Relaxed structures: P63/mmc Hf(10-10) on F-43m BAs(110)

6 cells of Hf(10-10) on 6 of BAs(110), with [1-210] along [001]; the film is strained by +1.0% and +0.1% in the plane and −0.1% along its normal. The learned potential PET-MAD placed the film on the substrate, for up to three pairs of terminations. DFT then relaxed up to 6 Å on each side of the interface, with the rest of the substrate held and the rest of the film rigid, and the same atoms of each slab alone.

The interface (As84B84Hf60), relaxed in r2SCAN+rVV10:
228
Lattice="0 9.5609 0 -10.1409 0 0 0 0 50.4" pbc="T T F"
As -6.764 1.116 7.416
As -3.384 1.116 7.416
As -0.003 1.116 7.416
As -6.764 5.897 7.416
As -3.384 5.897 7.416
As -0.003 5.897 7.416
B -8.454 2.119 7.943
B -5.073 2.119 7.943
B -1.693 2.119 7.943
B -8.454 6.899 7.943
B -5.073 6.899 7.943
B -1.693 6.899 7.943
B -6.762 4.776 9.242
B -3.381 4.776 9.242
B -0.001 4.776 9.242
B -6.762 9.556 9.242
B -3.381 9.556 9.242
B -0.001 9.556 9.242
As -8.451 3.611 9.257
As -5.071 3.611 9.257
As -1.69 3.611 9.257
As -8.451 8.392 9.257
As -5.071 8.392 9.257
As -1.69 8.392 9.257
As -10.138 1.188 10.943
As -6.758 1.188 10.943
As -3.378 1.188 10.943
As -10.138 5.969 10.943
As -6.758 5.969 10.943
As -3.378 5.969 10.943
B -8.448 2.383 10.96
B -5.068 2.383 10.96
B -1.688 2.383 10.96
B -8.448 7.164 10.96
B -5.068 7.164 10.96
B -1.688 7.164 10.96
B -6.761 0 12.636
B -3.38 0 12.636
B 0 0 12.636
As -8.451 3.585 12.636
As -5.07 3.585 12.636
As -1.69 3.585 12.636
B -6.761 4.78 12.636
B -3.38 4.78 12.636
B 0 4.78 12.636
As -8.451 8.366 12.636
As -5.07 8.366 12.636
As -1.69 8.366 12.636
As -6.761 1.195 14.326
As -3.38 1.195 14.326
As 0 1.195 14.326
B -8.451 2.39 14.326
B -5.07 2.39 14.326
B -1.69 2.39 14.326
As -6.761 5.976 14.326
As -3.38 5.976 14.326
As 0 5.976 14.326
B -8.451 7.171 14.326
B -5.07 7.171 14.326
B -1.69 7.171 14.326
B -6.761 0 16.016
B -3.38 0 16.016
B 0 0 16.016
As -8.451 3.585 16.016
As -5.07 3.585 16.016
As -1.69 3.585 16.016
B -6.761 4.78 16.016
B -3.38 4.78 16.016
B 0 4.78 16.016
As -8.451 8.366 16.016
As -5.07 8.366 16.016
As -1.69 8.366 16.016
As -6.761 1.195 17.706
As -3.38 1.195 17.706
As 0 1.195 17.706
B -8.451 2.39 17.706
B -5.07 2.39 17.706
B -1.69 2.39 17.706
As -6.761 5.976 17.706
As -3.38 5.976 17.706
As 0 5.976 17.706
B -8.451 7.171 17.706
B -5.07 7.171 17.706
B -1.69 7.171 17.706
B -6.761 0 19.396
B -3.38 0 19.396
B 0 0 19.396
As -8.451 3.585 19.396
As -5.07 3.585 19.396
As -1.69 3.585 19.396
B -6.761 4.78 19.396
B -3.38 4.78 19.396
B 0 4.78 19.396
As -8.451 8.366 19.396
As -5.07 8.366 19.396
As -1.69 8.366 19.396
As -6.761 1.195 21.086
As -3.38 1.195 21.086
As 0 1.195 21.086
B -8.451 2.39 21.086
B -5.07 2.39 21.086
B -1.69 2.39 21.086
As -6.761 5.976 21.086
As -3.38 5.976 21.086
As 0 5.976 21.086
B -8.451 7.171 21.086
B -5.07 7.171 21.086
B -1.69 7.171 21.086
B -6.761 0 22.776
B -3.38 0 22.776
B 0 0 22.776
As -8.451 3.585 22.776
As -5.07 3.585 22.776
As -1.69 3.585 22.776
B -6.761 4.78 22.776
B -3.38 4.78 22.776
B 0 4.78 22.776
As -8.451 8.366 22.776
As -5.07 8.366 22.776
As -1.69 8.366 22.776
As -6.761 1.195 24.467
As -3.38 1.195 24.467
As 0 1.195 24.467
B -8.451 2.39 24.467
B -5.07 2.39 24.467
B -1.69 2.39 24.467
As -6.761 5.976 24.467
As -3.38 5.976 24.467
As 0 5.976 24.467
B -8.451 7.171 24.467
B -5.07 7.171 24.467
B -1.69 7.171 24.467
B 0 0.004 26.15
As -8.437 3.58 26.134
As -1.703 3.58 26.134
B -6.774 4.779 26.147
B -3.366 4.779 26.147
As -8.463 8.373 26.144
As -5.071 8.361 26.132
As -1.677 8.373 26.144
As -5.07 3.599 26.191
B 0 4.77 26.205
B -6.743 9.558 26.165
B -3.397 9.558 26.165
B -5.07 7.079 27.726
As 0 1.251 27.808
B -8.403 2.346 27.767
B -1.738 2.347 27.769
As -6.8 5.989 27.823
As -3.34 5.989 27.823
B -8.499 7.187 27.818
B -1.642 7.187 27.819
As -6.696 1.167 27.905
As -3.444 1.167 27.906
B -5.07 2.447 27.919
As 0 5.932 27.983
As -8.465 3.462 29.453
As -1.674 3.463 29.456
As -5.07 8.071 29.47
As -8.535 8.489 29.466
As -1.605 8.49 29.467
B 0.001 0.341 29.62
B -6.779 5.022 29.602
B -3.361 5.022 29.602
B -6.622 9.442 29.586
B -3.519 9.442 29.586
As -5.07 3.695 29.762
B -10.138 4.655 29.756
Hf -7.681 1.141 31.247
Hf -2.466 1.141 31.249
Hf -7.593 7.246 31.509
Hf -2.556 7.247 31.507
Hf -0.003 2.688 31.746
Hf -7.447 4.276 31.702
Hf -2.703 4.277 31.703
Hf -5.075 6.063 31.753
Hf -0.002 8.945 31.913
Hf -5.073 9.135 31.888
Hf -0.003 5.809 32.222
Hf -5.073 2.492 32.302
Hf -7.585 9.062 33.91
Hf -2.561 9.062 33.911
Hf -7.658 2.571 34.009
Hf -2.489 2.572 34.01
Hf -7.605 5.906 34.118
Hf -2.541 5.907 34.118
Hf -5.074 4.223 34.733
Hf -0.003 1.024 34.791
Hf -0.003 4.263 34.828
Hf -5.074 7.454 34.801
Hf -0.003 7.462 34.838
Hf -5.074 1.061 34.948
Hf -7.608 1.055 36.716
Hf -2.538 1.055 36.716
Hf -7.608 4.242 36.716
Hf -2.538 4.242 36.716
Hf -7.608 7.429 36.716
Hf -2.538 7.429 36.716
Hf -5.073 2.649 37.634
Hf -0.003 2.649 37.634
Hf -5.073 5.836 37.634
Hf -0.003 5.836 37.634
Hf -5.073 9.023 37.634
Hf -0.003 9.023 37.634
Hf -7.613 2.649 39.462
Hf -2.542 2.649 39.462
Hf -7.613 5.836 39.462
Hf -2.542 5.836 39.462
Hf -7.613 9.023 39.462
Hf -2.542 9.023 39.462
Hf -5.074 1.055 40.398
Hf -0.003 1.055 40.398
Hf -5.074 4.242 40.398
Hf -0.003 4.242 40.398
Hf -5.074 7.429 40.398
Hf -0.003 7.429 40.398
Hf -7.608 1.052 42.178
Hf -2.538 1.052 42.178
Hf -7.608 4.239 42.178
Hf -2.538 4.239 42.178
Hf -7.608 7.426 42.178
Hf -2.538 7.426 42.178
Hf -5.073 2.646 43.056
Hf -0.003 2.646 43.056
Hf -5.073 5.833 43.056
Hf -0.003 5.833 43.056
Hf -5.073 9.02 43.056
Hf -0.003 9.02 43.056

The strained slab of P63/mmc Hf(10-10) alone (Hf60), relaxed in r2SCAN+rVV10:
60
Lattice="0 9.5609 0 -10.1409 0 0 0 0 25.6" pbc="T T F"
Hf -7.633 1.125 6.933
Hf -2.563 1.124 6.933
Hf -7.632 4.312 6.934
Hf -2.561 4.312 6.933
Hf -7.632 7.499 6.933
Hf -2.562 7.499 6.934
Hf -5.096 2.719 7.81
Hf -0.026 2.719 7.809
Hf -5.096 5.905 7.809
Hf -0.026 5.906 7.81
Hf -5.096 9.092 7.809
Hf -0.025 9.092 7.809
Hf -7.632 2.718 9.581
Hf -2.561 2.718 9.581
Hf -7.632 5.905 9.581
Hf -2.562 5.905 9.581
Hf -7.631 9.091 9.581
Hf -2.561 9.091 9.581
Hf -5.096 1.125 10.505
Hf -0.026 1.125 10.505
Hf -5.097 4.311 10.505
Hf -0.026 4.311 10.505
Hf -5.097 7.499 10.505
Hf -0.026 7.498 10.505
Hf -7.631 1.124 12.344
Hf -2.56 1.124 12.344
Hf -7.631 4.311 12.344
Hf -2.56 4.311 12.344
Hf -7.631 7.497 12.344
Hf -2.56 7.497 12.344
Hf -5.095 2.717 13.262
Hf -0.025 2.717 13.262
Hf -5.095 5.904 13.262
Hf -0.025 5.904 13.262
Hf -5.095 9.091 13.262
Hf -0.025 9.091 13.262
Hf -7.635 2.717 15.09
Hf -2.565 2.717 15.09
Hf -7.635 5.904 15.09
Hf -2.565 5.904 15.09
Hf -7.635 9.091 15.09
Hf -2.565 9.091 15.09
Hf -5.096 1.124 16.026
Hf -0.026 1.124 16.026
Hf -5.096 4.311 16.026
Hf -0.026 4.311 16.026
Hf -5.096 7.498 16.026
Hf -0.026 7.498 16.026
Hf -7.63 1.12 17.806
Hf -2.56 1.12 17.806
Hf -7.63 4.307 17.806
Hf -2.56 4.307 17.806
Hf -7.63 7.494 17.806
Hf -2.56 7.494 17.806
Hf -5.096 2.714 18.683
Hf -0.025 2.714 18.683
Hf -5.096 5.901 18.683
Hf -0.025 5.901 18.683
Hf -5.096 9.088 18.683
Hf -0.025 9.088 18.683
